Relaxed structures from a DFT study of an adlayer of NO on N/Ti-terminated TiN(100)

They can include metastable forms and reference structures, such as a clean host or a free molecule. Learned potentials proposed many of the starting structures, and made any amorphous part.

A slab (N66O18Ti48), relaxed in rev-vdW-DF2 with the first 48 atoms held:
132
Lattice="10.7848 0 0 -4.148 9.9552 0 0 0 22.5" pbc="T T F"
N 0.01 0 6
Ti 2.084 0.415 6
N 4.158 0.83 6
Ti 6.232 1.244 6
N 8.306 1.659 6
Ti -0.405 2.074 6
N 1.669 2.489 6
Ti 3.743 2.904 6
N 5.817 3.318 6
Ti 7.891 3.733 6
N -0.82 4.148 6
Ti 1.254 4.563 6
N 3.328 4.978 6
Ti 5.402 5.392 6
N 7.476 5.807 6
Ti -1.234 6.222 6
N 0.84 6.637 6
Ti 2.914 7.052 6
N 4.988 7.466 6
Ti 7.062 7.881 6
N -1.649 8.296 6
Ti 0.425 8.711 6
N 2.499 9.126 6
Ti 4.573 9.54 6
Ti 0.01 0 8.115
N 2.084 0.415 8.115
Ti 4.158 0.83 8.115
N 6.232 1.244 8.115
Ti 8.306 1.659 8.115
N -0.405 2.074 8.115
Ti 1.669 2.489 8.115
N 3.743 2.904 8.115
Ti 5.817 3.318 8.115
N 7.891 3.733 8.115
Ti -0.82 4.148 8.115
N 1.254 4.563 8.115
Ti 3.328 4.978 8.115
N 5.402 5.392 8.115
Ti 7.476 5.807 8.115
N -1.234 6.222 8.115
Ti 0.84 6.637 8.115
N 2.914 7.052 8.115
Ti 4.988 7.466 8.115
N 7.062 7.881 8.115
Ti -1.649 8.296 8.115
N 0.425 8.711 8.115
Ti 2.499 9.126 8.115
N 4.573 9.54 8.115
N 0.006 0 10.236
N 4.159 0.828 10.222
N 8.312 1.659 10.237
N 1.673 2.495 10.249
N 7.479 5.81 10.23
N 0.834 6.638 10.232
Ti 2.084 0.424 10.29
Ti 6.234 1.242 10.27
Ti -0.408 2.072 10.274
Ti 3.744 2.898 10.29
N 5.824 3.322 10.263
Ti 7.897 3.746 10.291
N -0.812 4.159 10.272
Ti 1.259 4.568 10.327
N 3.334 4.974 10.262
Ti 5.406 5.394 10.324
Ti -1.226 6.227 10.336
Ti 2.892 7.035 10.328
N 4.977 7.454 10.27
Ti 7.062 7.871 10.307
N -1.651 8.296 10.274
Ti 0.419 8.716 10.32
N 2.493 9.116 10.267
Ti 4.578 9.538 10.271
N 2.052 0.426 12.235
N 6.263 1.253 12.226
N -0.405 2.08 12.233
N 7.901 3.721 12.245
N 4.571 9.53 12.22
N 3.753 2.856 12.266
N 1.262 4.539 12.293
N 5.438 5.4 12.313
N -1.237 6.223 12.322
N 2.875 7.03 12.32
N 7.054 7.905 12.254
N 0.424 8.776 12.292
Ti 5.845 3.292 12.61
Ti -0.838 4.135 12.647
Ti -1.642 8.324 12.613
Ti 2.508 9.149 12.605
Ti -0.005 0.015 12.733
Ti 1.668 2.494 12.738
Ti 4.969 7.468 12.678
Ti 8.317 1.648 12.758
Ti 4.156 0.854 12.902
Ti 3.342 4.933 12.867
Ti 7.479 5.83 12.967
Ti 0.918 6.652 13.051
N 9.438 0.861 14.4
N 7.532 2.149 14.508
N 1.027 2.233 14.534
N 5.455 3.439 14.5
N 2.796 3.7 14.472
N 4.011 5.861 14.537
N 5.053 7.905 14.533
N 2.947 9.331 14.488
N -3.587 9.588 14.532
N 3.082 0.89 14.565
N 5.23 0.953 14.592
N -0.967 3.723 14.552
N 7.542 4.757 14.648
N 7.313 6.895 14.646
N -1.424 8.402 14.558
N 1.43 5.635 14.695
N 1.079 7.79 14.66
N -0.98 6.017 14.828
O 9.423 0.846 15.579
O 2.881 3.6 15.641
O 2.999 0.907 15.736
O 7.513 2.149 15.674
O 0.958 2.181 15.696
O -1.015 3.527 15.709
O 5.369 3.465 15.667
O 4.078 5.848 15.708
O 5.054 8.023 15.697
O -1.401 8.484 15.725
O 3.064 9.39 15.65
O -3.559 9.59 15.698
O 5.281 0.969 15.762
O 7.497 4.673 15.817
O 7.279 6.984 15.815
O 1.134 7.927 15.825
O 1.537 5.591 15.868
O -0.978 5.969 15.976

A slab (N66O18Ti48), relaxed in rev-vdW-DF2 with the first 48 atoms held:
132
Lattice="10.7848 0 0 -4.148 9.9552 0 0 0 22.5" pbc="T T F"
N 0.01 0 6
Ti 2.084 0.415 6
N 4.158 0.83 6
Ti 6.232 1.244 6
N 8.306 1.659 6
Ti -0.405 2.074 6
N 1.669 2.489 6
Ti 3.743 2.904 6
N 5.817 3.318 6
Ti 7.891 3.733 6
N -0.82 4.148 6
Ti 1.254 4.563 6
N 3.328 4.978 6
Ti 5.402 5.392 6
N 7.476 5.807 6
Ti -1.234 6.222 6
N 0.84 6.637 6
Ti 2.914 7.052 6
N 4.988 7.466 6
Ti 7.062 7.881 6
N -1.649 8.296 6
Ti 0.425 8.711 6
N 2.499 9.126 6
Ti 4.573 9.54 6
Ti 0.01 0 8.115
N 2.084 0.415 8.115
Ti 4.158 0.83 8.115
N 6.232 1.244 8.115
Ti 8.306 1.659 8.115
N -0.405 2.074 8.115
Ti 1.669 2.489 8.115
N 3.743 2.904 8.115
Ti 5.817 3.318 8.115
N 7.891 3.733 8.115
Ti -0.82 4.148 8.115
N 1.254 4.563 8.115
Ti 3.328 4.978 8.115
N 5.402 5.392 8.115
Ti 7.476 5.807 8.115
N -1.234 6.222 8.115
Ti 0.84 6.637 8.115
N 2.914 7.052 8.115
Ti 4.988 7.466 8.115
N 7.062 7.881 8.115
Ti -1.649 8.296 8.115
N 0.425 8.711 8.115
Ti 2.499 9.126 8.115
N 4.573 9.54 8.115
N 1.672 2.492 10.228
N 5.816 3.33 10.224
N -0.82 4.148 10.24
N 3.332 4.974 10.232
N 7.469 5.807 10.225
N 4.989 7.46 10.227
N 0.011 0.003 10.27
Ti 2.073 0.443 10.316
N 4.157 0.837 10.263
Ti 6.241 1.264 10.286
N 8.305 1.668 10.252
Ti -0.418 2.095 10.32
Ti 3.753 2.926 10.335
Ti 7.875 3.752 10.326
Ti 1.268 4.54 10.342
Ti -1.237 6.196 10.31
N 0.844 6.622 10.276
Ti 2.929 7.028 10.329
Ti 7.058 7.859 10.319
N -1.655 8.294 10.275
Ti 0.419 8.702 10.291
N 2.502 9.118 10.259
Ti 4.581 9.531 10.278
Ti 5.401 5.395 10.367
N 6.246 1.265 12.228
N 0.429 8.707 12.233
N 4.576 9.536 12.237
N 2.083 0.469 12.287
N -0.446 2.098 12.264
N 3.782 2.918 12.289
N 7.862 3.752 12.278
N 1.267 4.517 12.314
N 5.399 5.401 12.322
N -1.24 6.183 12.265
N 2.94 7.02 12.287
N 7.054 7.87 12.284
Ti 2.517 9.128 12.547
Ti 10.78 0 12.599
Ti 4.186 0.829 12.587
Ti 0.83 6.657 12.622
Ti -1.64 8.296 12.628
Ti 8.292 1.667 12.72
Ti 5.825 3.336 12.95
Ti -0.834 4.158 12.899
Ti 1.669 2.453 12.957
Ti 3.331 4.984 13.011
Ti 7.452 5.838 12.993
Ti 4.983 7.441 12.956
N 4.379 0.527 14.482
N 4.546 4.002 14.549
N 3.943 6.292 14.547
N 6.356 6.823 14.541
N 0.773 7.088 14.5
N -1.584 8.574 14.508
N 2.418 9.143 14.473
N -3.906 9.845 14.514
N 8.474 1.109 14.552
N 6.298 2.233 14.569
N 0.561 2.317 14.631
N 2.735 2.268 14.636
N 8.97 3.375 14.556
N 6.87 4.53 14.56
N 0.009 4.859 14.643
N -2.153 6.297 14.605
N 4.771 8.565 14.602
N 2.126 4.752 14.701
O 4.416 0.409 15.644
O 2.347 9.146 15.642
O 8.488 1.051 15.721
O 6.318 2.151 15.731
O 8.943 3.332 15.728
O 4.567 3.992 15.732
O 6.842 4.537 15.744
O 3.948 6.33 15.731
O 6.361 6.852 15.725
O 0.741 7.263 15.659
O -1.547 8.686 15.675
O -3.826 9.801 15.682
O 2.806 2.191 15.804
O 0.474 2.274 15.798
O -0.111 4.941 15.808
O -2.125 6.341 15.768
O 4.769 8.579 15.762
O 2.214 4.77 15.863

A slab (N66O18Ti48), relaxed in rev-vdW-DF2 with the first 48 atoms held:
132
Lattice="10.7848 0 0 -4.148 9.9552 0 0 0 22.5" pbc="T T F"
N 0.01 0 6
Ti 2.084 0.415 6
N 4.158 0.83 6
Ti 6.232 1.244 6
N 8.306 1.659 6
Ti -0.405 2.074 6
N 1.669 2.489 6
Ti 3.743 2.904 6
N 5.817 3.318 6
Ti 7.891 3.733 6
N -0.82 4.148 6
Ti 1.254 4.563 6
N 3.328 4.978 6
Ti 5.402 5.392 6
N 7.476 5.807 6
Ti -1.234 6.222 6
N 0.84 6.637 6
Ti 2.914 7.052 6
N 4.988 7.466 6
Ti 7.062 7.881 6
N -1.649 8.296 6
Ti 0.425 8.711 6
N 2.499 9.126 6
Ti 4.573 9.54 6
Ti 0.01 0 8.115
N 2.084 0.415 8.115
Ti 4.158 0.83 8.115
N 6.232 1.244 8.115
Ti 8.306 1.659 8.115
N -0.405 2.074 8.115
Ti 1.669 2.489 8.115
N 3.743 2.904 8.115
Ti 5.817 3.318 8.115
N 7.891 3.733 8.115
Ti -0.82 4.148 8.115
N 1.254 4.563 8.115
Ti 3.328 4.978 8.115
N 5.402 5.392 8.115
Ti 7.476 5.807 8.115
N -1.234 6.222 8.115
Ti 0.84 6.637 8.115
N 2.914 7.052 8.115
Ti 4.988 7.466 8.115
N 7.062 7.881 8.115
Ti -1.649 8.296 8.115
N 0.425 8.711 8.115
Ti 2.499 9.126 8.115
N 4.573 9.54 8.115
N 4.157 0.832 10.233
N 1.669 2.485 10.231
N 5.813 3.319 10.238
N -0.818 4.149 10.242
N 3.328 4.973 10.25
N 0.841 6.636 10.246
N 4.986 7.462 10.225
N -4.137 9.952 10.25
Ti 2.085 0.418 10.317
Ti 6.222 1.263 10.328
N 8.308 1.661 10.271
Ti -0.394 2.073 10.314
Ti 3.738 2.897 10.317
Ti 7.891 3.742 10.311
Ti 1.252 4.559 10.297
Ti 5.392 5.386 10.312
N 7.472 5.808 10.265
Ti -1.223 6.226 10.311
Ti 2.92 7.039 10.312
Ti 7.044 7.878 10.313
N -1.649 8.297 10.267
Ti 0.433 8.716 10.313
N 2.503 9.125 10.27
Ti 4.578 9.527 10.316
N 2.08 0.419 12.284
N 6.234 1.268 12.272
N -0.383 2.082 12.275
N 3.702 2.912 12.279
N 7.908 3.75 12.264
N 1.262 4.547 12.251
N 5.387 5.384 12.279
N -1.219 6.236 12.265
N 2.918 7.036 12.266
N 7.05 7.862 12.278
N 0.429 8.719 12.263
N 4.577 9.527 12.278
Ti 8.336 1.669 12.615
Ti -1.669 8.321 12.633
Ti 7.487 5.786 12.707
Ti 2.494 9.123 12.659
Ti 3.332 4.973 12.786
Ti 0.858 6.607 12.836
Ti 6.627 9.94 12.846
Ti 1.653 2.449 12.875
Ti 5.768 3.318 12.936
Ti -0.766 4.169 12.856
Ti 4.13 0.86 12.959
Ti 5.027 7.491 12.975
N -0.077 5.471 14.448
N 0.535 0.901 14.527
N 8.487 1.314 14.5
N 2.847 1.801 14.498
N 5.199 1.94 14.488
N 1.008 3.359 14.539
N 4.445 4.214 14.48
N 2.423 5.517 14.509
N 8.045 5.822 14.542
N -2.112 8.339 14.502
N 5.887 8.811 14.486
N 2.391 9.566 14.522
N 9.307 3.463 14.576
N 6.784 3.735 14.605
N 5.849 6.407 14.565
N 1.014 7.518 14.565
N 3.771 7.728 14.581
N -0.26 9.696 14.604
O -0.137 5.515 15.628
O 0.536 0.943 15.7
O 8.529 1.185 15.666
O 2.847 1.846 15.682
O 5.229 1.918 15.671
O 0.974 3.37 15.711
O 9.327 3.436 15.743
O 4.401 4.195 15.664
O 2.388 5.529 15.685
O 8.155 5.847 15.704
O 5.882 6.401 15.739
O 1.033 7.536 15.729
O 3.745 7.766 15.75
O -2.253 8.331 15.669
O 5.9 8.843 15.672
O 2.374 9.668 15.686
O 6.782 3.755 15.77
O -0.304 9.697 15.772

A slab (N67O19Ti48), relaxed in rev-vdW-DF2 with the first 48 atoms held:
134
Lattice="10.7848 0 0 -4.148 9.9552 0 0 0 22.5" pbc="T T F"
N 0.01 0 6
Ti 2.084 0.415 6
N 4.158 0.83 6
Ti 6.232 1.244 6
N 8.306 1.659 6
Ti -0.405 2.074 6
N 1.669 2.489 6
Ti 3.743 2.904 6
N 5.817 3.318 6
Ti 7.891 3.733 6
N -0.82 4.148 6
Ti 1.254 4.563 6
N 3.328 4.978 6
Ti 5.402 5.392 6
N 7.476 5.807 6
Ti -1.234 6.222 6
N 0.84 6.637 6
Ti 2.914 7.052 6
N 4.988 7.466 6
Ti 7.062 7.881 6
N -1.649 8.296 6
Ti 0.425 8.711 6
N 2.499 9.126 6
Ti 4.573 9.54 6
Ti 0.01 0 8.115
N 2.084 0.415 8.115
Ti 4.158 0.83 8.115
N 6.232 1.244 8.115
Ti 8.306 1.659 8.115
N -0.405 2.074 8.115
Ti 1.669 2.489 8.115
N 3.743 2.904 8.115
Ti 5.817 3.318 8.115
N 7.891 3.733 8.115
Ti -0.82 4.148 8.115
N 1.254 4.563 8.115
Ti 3.328 4.978 8.115
N 5.402 5.392 8.115
Ti 7.476 5.807 8.115
N -1.234 6.222 8.115
Ti 0.84 6.637 8.115
N 2.914 7.052 8.115
Ti 4.988 7.466 8.115
N 7.062 7.881 8.115
Ti -1.649 8.296 8.115
N 0.425 8.711 8.115
Ti 2.499 9.126 8.115
N 4.573 9.54 8.115
Ti 2.059 0.416 10.189
N 8.318 1.661 10.226
N 1.661 2.508 10.217
N 5.828 3.316 10.233
N -0.83 4.143 10.221
N 7.476 5.8 10.223
N 4.99 7.466 10.23
N 2.512 9.122 10.245
N 6.634 9.953 10.236
N 4.159 0.828 10.285
Ti 6.266 1.247 10.262
Ti -0.426 2.09 10.337
Ti 3.749 2.907 10.288
Ti 7.892 3.727 10.33
Ti 1.239 4.551 10.286
N 3.333 4.979 10.26
Ti 5.424 5.388 10.285
Ti -1.254 6.211 10.324
N 0.835 6.636 10.265
Ti 2.93 7.06 10.289
N -1.658 8.303 10.276
Ti 4.593 9.544 10.333
Ti 7.057 7.876 10.36
Ti 0.417 8.712 10.361
N 1.821 0.753 12.199
N 6.293 1.232 12.268
N -0.472 2.12 12.323
N 3.772 2.921 12.259
N 7.877 3.721 12.327
N 1.222 4.603 12.259
N 5.427 5.357 12.271
N -1.275 6.107 12.294
N 2.935 7.035 12.263
N 7.01 7.792 12.283
N 0.507 8.683 12.264
N 4.58 9.546 12.305
Ti 4.332 0.944 12.549
Ti 3.386 4.981 12.556
Ti 0.86 6.617 12.602
Ti 2.538 9.05 12.793
Ti 10.744 0.068 12.932
Ti 1.581 2.681 12.885
Ti 5.84 3.284 12.918
Ti 7.371 5.709 12.925
Ti 8.257 1.673 13.009
Ti -0.857 4.146 13.007
Ti 5.011 7.484 12.951
Ti -1.756 7.994 12.989
O 2.565 0.016 13.215
N -2.57 9.424 14.132
N 4.506 1.214 14.483
N 6.824 2.302 14.532
N 3.126 5.04 14.47
N 0.992 6.608 14.54
N -2.643 6.925 14.547
N 3.705 7.972 14.529
N 5.863 8.793 14.535
N 2.323 2.251 14.617
N 9.165 2.83 14.63
N 0.609 3.648 14.564
N 4.885 3.737 14.6
N 7.125 4.705 14.633
N 5.514 6.376 14.572
N 1.888 9.253 14.588
N 8.288 0.415 14.665
N -0.009 1.271 14.674
N -1.186 5.245 14.691
N -0.627 8.028 14.659
O 3.021 5.09 15.636
O 4.517 1.206 15.654
O 6.768 2.25 15.711
O 0.671 3.74 15.738
O 5.498 6.364 15.741
O 1.128 6.563 15.705
O -2.789 7.052 15.719
O 3.646 7.871 15.7
O 6.003 8.728 15.709
O 1.794 9.24 15.749
O 8.224 0.408 15.831
O 0.1 1.202 15.831
O 2.391 2.225 15.779
O 9.085 2.894 15.814
O 4.832 3.706 15.764
O 7.094 4.675 15.803
O -0.639 8.101 15.82
O -1.155 5.248 15.855

A slab (N67O19Ti48), relaxed in rev-vdW-DF2 with the first 48 atoms held:
134
Lattice="10.7848 0 0 -4.148 9.9552 0 0 0 22.5" pbc="T T F"
N 0.01 0 6
Ti 2.084 0.415 6
N 4.158 0.83 6
Ti 6.232 1.244 6
N 8.306 1.659 6
Ti -0.405 2.074 6
N 1.669 2.489 6
Ti 3.743 2.904 6
N 5.817 3.318 6
Ti 7.891 3.733 6
N -0.82 4.148 6
Ti 1.254 4.563 6
N 3.328 4.978 6
Ti 5.402 5.392 6
N 7.476 5.807 6
Ti -1.234 6.222 6
N 0.84 6.637 6
Ti 2.914 7.052 6
N 4.988 7.466 6
Ti 7.062 7.881 6
N -1.649 8.296 6
Ti 0.425 8.711 6
N 2.499 9.126 6
Ti 4.573 9.54 6
Ti 0.01 0 8.115
N 2.084 0.415 8.115
Ti 4.158 0.83 8.115
N 6.232 1.244 8.115
Ti 8.306 1.659 8.115
N -0.405 2.074 8.115
Ti 1.669 2.489 8.115
N 3.743 2.904 8.115
Ti 5.817 3.318 8.115
N 7.891 3.733 8.115
Ti -0.82 4.148 8.115
N 1.254 4.563 8.115
Ti 3.328 4.978 8.115
N 5.402 5.392 8.115
Ti 7.476 5.807 8.115
N -1.234 6.222 8.115
Ti 0.84 6.637 8.115
N 2.914 7.052 8.115
Ti 4.988 7.466 8.115
N 7.062 7.881 8.115
Ti -1.649 8.296 8.115
N 0.425 8.711 8.115
Ti 2.499 9.126 8.115
N 4.573 9.54 8.115
N 4.167 0.833 10.242
N 1.668 2.499 10.232
N 5.823 3.318 10.235
N 7.475 5.796 10.226
N 0.84 6.639 10.232
N 2.498 9.128 10.234
Ti 2.086 0.43 10.287
Ti 6.228 1.248 10.324
N 8.301 1.662 10.274
Ti -0.403 2.076 10.306
Ti 3.752 2.906 10.295
N -0.827 4.144 10.251
Ti 1.25 4.564 10.294
N 3.329 4.976 10.272
Ti 5.411 5.377 10.334
Ti -1.234 6.211 10.285
Ti 2.899 7.057 10.319
N 4.979 7.461 10.258
Ti 7.064 7.867 10.304
N -1.644 8.294 10.28
Ti 0.441 8.713 10.305
Ti 4.563 9.54 10.314
N -4.138 9.951 10.261
Ti 7.88 3.741 10.354
N 2.124 0.483 12.21
N -1.228 6.213 12.248
N 7.022 7.806 12.228
N 6.227 1.256 12.289
N -0.406 2.06 12.258
N 3.752 2.903 12.272
N 7.897 3.726 12.334
N 1.239 4.566 12.264
N 5.398 5.373 12.296
N 2.907 7.059 12.267
N 0.429 8.737 12.279
N 4.567 9.543 12.268
Ti 4.981 7.463 12.608
Ti 8.33 1.646 12.675
Ti 3.315 4.957 12.698
Ti -1.594 8.279 12.658
Ti 4.151 0.858 12.788
Ti 1.632 2.496 12.846
Ti -0.812 4.207 12.835
Ti -4.054 9.93 12.797
Ti 0.835 6.644 12.913
Ti 5.835 3.356 12.998
Ti 7.481 5.82 12.987
Ti 2.442 9.126 12.958
N -2.752 8.97 14.079
N 0.861 1.389 14.423
N -0.633 7.276 14.44
N 5.315 0.082 14.466
N 6.608 4.75 14.531
N -1.899 5.154 14.504
N 3.242 5.56 14.528
N 5.036 7.295 14.531
N 1.77 7.759 14.462
O -1.643 9.374 14.533
N 3.508 1.656 14.555
N 8.676 1.718 14.586
N 6.508 2.306 14.638
N -0.329 3.413 14.558
N 2.159 3.459 14.565
N 4.495 3.598 14.625
N 0.693 5.504 14.577
N 5.71 9.587 14.592
N 7.574 7.205 14.653
N 3.515 9.453 14.658
O 5.217 0.012 15.643
O 0.925 1.294 15.599
O -0.636 7.408 15.609
O 1.75 7.743 15.647
O 3.395 1.498 15.707
O -0.3 3.373 15.723
O 2.122 3.489 15.732
O 6.596 4.785 15.718
O -1.897 5.109 15.688
O 0.664 5.515 15.743
O 3.223 5.668 15.689
O 5.041 7.215 15.702
O 5.876 9.559 15.742
O 8.758 1.755 15.753
O 6.538 2.311 15.808
O 4.509 3.714 15.79
O 7.652 7.172 15.816
O 3.432 9.454 15.822
